Relaxed structures: I4/mmm Ca4As2O(001) on P-3m1 ZrSe2(0001)

3 cells of Ca4As2O(001) on 5 of ZrSe2(0001), with [1-10] along [1-100]; the film is strained by +2.6% and −1.2% in the plane and −0.1% along its normal. The learned potential PET-MAD placed the film on the substrate, for up to three pairs of terminations. DFT then relaxed up to 6 Å on each side of the interface, with the rest of the substrate held and the rest of the film rigid, and the same atoms of each slab alone.

The interface (18 As, 36 Ca, 9 O, 40 Se and 20 Zr atoms), relaxed in r2SCAN+rVV10:
123
Lattice="0 6.5747 0 -9.4897 -3.2873 0 0 0 60.48" pbc="T T F"
Se -7.59 -2.192 7.889
Se -9.488 1.095 7.889
Se -5.692 1.095 7.889
Se -1.897 1.095 7.889
Se -3.795 4.383 7.889
Zr -7.597 -0.009 9.451
Zr -3.801 -0.009 9.451
Zr -5.699 3.279 9.451
Zr -1.903 3.279 9.451
Zr -0.005 6.566 9.451
Se -5.695 -1.094 11.008
Se -7.593 2.193 11.008
Se -3.797 2.193 11.008
Se -0.002 2.193 11.008
Se -1.899 5.48 11.008
Se -7.592 -2.192 14.027
Se -5.694 1.096 14.027
Se -1.898 1.096 14.027
Se -3.796 4.383 14.027
Se 0 4.383 14.027
Zr -7.592 0 15.595
Zr -3.796 0 15.595
Zr 0 0 15.595
Zr -5.694 3.287 15.595
Zr -1.898 3.287 15.595
Se -5.694 -1.096 17.162
Se -7.592 2.192 17.162
Se -3.796 2.192 17.162
Se 0 2.192 17.162
Se -1.898 5.479 17.162
Se -7.592 -2.192 20.22
Se -5.694 1.096 20.22
Se -1.898 1.096 20.22
Se -3.796 4.383 20.22
Se 0 4.383 20.22
Zr -7.592 0 21.787
Zr -3.796 0 21.787
Zr 0 0 21.787
Zr -5.694 3.287 21.787
Zr -1.898 3.287 21.787
Se -5.694 -1.096 23.355
Se -7.592 2.192 23.355
Se -3.796 2.192 23.355
Se 0 2.192 23.355
Se -1.898 5.479 23.355
Se -7.586 -2.19 26.376
Se -9.488 1.096 26.377
Se -5.697 1.11 26.37
Se -1.888 1.11 26.369
Se -3.792 4.407 26.373
Zr -9.478 -3.271 27.924
Zr -7.594 0.015 27.926
Zr -3.791 0.028 27.899
Zr -5.685 3.302 27.924
Zr -1.897 3.303 27.926
Se -9.477 -1.068 29.547
Se -7.593 2.219 29.547
Se -3.79 2.195 29.53
Se -5.683 -1.074 29.553
Se -1.896 5.504 29.553
Ca -3.772 4.193 31.831
Ca -0.587 0.546 32.05
Ca -6.948 0.561 32.053
As -3.769 0.619 32.706
As -6.932 3.97 32.717
As -0.604 3.971 32.717
Ca -8.524 -0.982 34.742
Ca -8.502 2.305 34.747
Ca -5.336 2.305 34.693
Ca -2.2 2.306 34.69
Ca -5.347 -0.996 34.764
O -6.928 0.656 34.8
O -0.609 0.656 34.8
Ca -2.191 5.58 34.764
O -3.768 3.944 34.921
As -3.768 0.657 36.807
As -6.931 3.944 36.807
As -0.605 3.944 36.807
Ca -6.932 0.657 37.339
Ca -0.606 0.657 37.339
Ca -3.769 3.945 37.339
Ca -3.769 0.658 39.754
Ca -6.932 3.946 39.754
Ca -0.606 3.946 39.754
As -6.933 0.657 40.287
As -0.607 0.657 40.287
As -3.77 3.944 40.287
Ca -8.514 -0.986 42.382
Ca -5.35 -0.986 42.383
O -3.769 0.659 42.381
Ca -8.513 2.301 42.383
Ca -5.351 2.301 42.382
Ca -2.187 2.301 42.383
O -6.933 3.946 42.381
O -0.606 3.946 42.381
Ca -2.188 5.588 42.382
As -6.931 0.657 44.478
As -0.605 0.657 44.478
As -3.768 3.944 44.478
Ca -3.769 0.657 45.01
Ca -6.932 3.945 45.01
Ca -0.606 3.945 45.01
Ca -6.932 0.658 47.425
Ca -0.606 0.658 47.425
Ca -3.769 3.946 47.425
As -3.77 0.657 47.958
As -6.933 3.944 47.958
As -0.607 3.944 47.958
Ca -8.514 -0.987 50.046
Ca -5.352 -0.986 50.046
Ca -8.515 2.301 50.046
Ca -5.351 2.3 50.046
Ca -2.189 2.301 50.046
Ca -2.187 5.587 50.046
O -6.933 0.656 50.092
O -0.607 0.656 50.092
O -3.77 3.944 50.092
As -3.769 0.651 52.149
As -6.932 3.939 52.149
As -0.605 3.939 52.149
Ca -6.932 0.663 52.549
Ca -0.606 0.662 52.549
Ca -3.769 3.95 52.549

The strained slab of I4/mmm Ca4As2O(001) alone (18 As, 36 Ca and 9 O atoms), relaxed in r2SCAN+rVV10:
63
Lattice="0 6.5747 0 -9.4897 -3.2873 0 0 0 33.6" pbc="T T F"
Ca -6.929 0.675 6.626
Ca -0.606 0.661 6.628
Ca -3.768 3.958 6.628
As -3.769 0.647 7.03
As -6.931 3.933 7.029
As -0.605 3.937 7.029
Ca -8.51 -0.992 9.127
Ca -5.351 -0.988 9.133
O -6.931 0.656 9.076
O -0.604 0.656 9.076
Ca -8.515 2.296 9.133
Ca -5.348 2.3 9.134
Ca -2.188 2.3 9.13
O -3.769 3.944 9.079
Ca -2.185 5.588 9.134
As -3.768 0.657 11.232
As -6.931 3.944 11.232
As -0.605 3.944 11.232
Ca -6.932 0.658 11.764
Ca -0.606 0.658 11.764
Ca -3.769 3.945 11.764
Ca -3.769 0.659 14.179
Ca -6.932 3.946 14.179
Ca -0.606 3.946 14.179
As -6.933 0.657 14.711
As -0.607 0.657 14.711
As -3.77 3.944 14.711
Ca -8.514 -0.986 16.806
Ca -5.35 -0.986 16.808
O -3.769 0.659 16.805
Ca -8.513 2.301 16.808
Ca -5.351 2.301 16.806
Ca -2.187 2.301 16.808
O -6.933 3.946 16.805
O -0.606 3.946 16.805
Ca -2.188 5.589 16.806
As -6.931 0.657 18.903
As -0.605 0.657 18.903
As -3.768 3.944 18.903
Ca -3.769 0.658 19.434
Ca -6.932 3.945 19.434
Ca -0.606 3.945 19.434
Ca -6.932 0.659 21.85
Ca -0.606 0.659 21.85
Ca -3.769 3.946 21.85
As -3.77 0.657 22.382
As -6.933 3.944 22.382
As -0.607 3.944 22.382
Ca -8.514 -0.987 24.47
Ca -5.352 -0.986 24.47
O -6.933 0.657 24.517
O -0.607 0.657 24.517
Ca -8.515 2.301 24.47
Ca -5.351 2.3 24.47
Ca -2.189 2.301 24.47
O -3.77 3.944 24.517
Ca -2.187 5.588 24.47
As -3.769 0.652 26.573
As -6.932 3.939 26.573
As -0.605 3.939 26.573
Ca -6.932 0.663 26.974
Ca -0.606 0.663 26.974
Ca -3.769 3.95 26.974
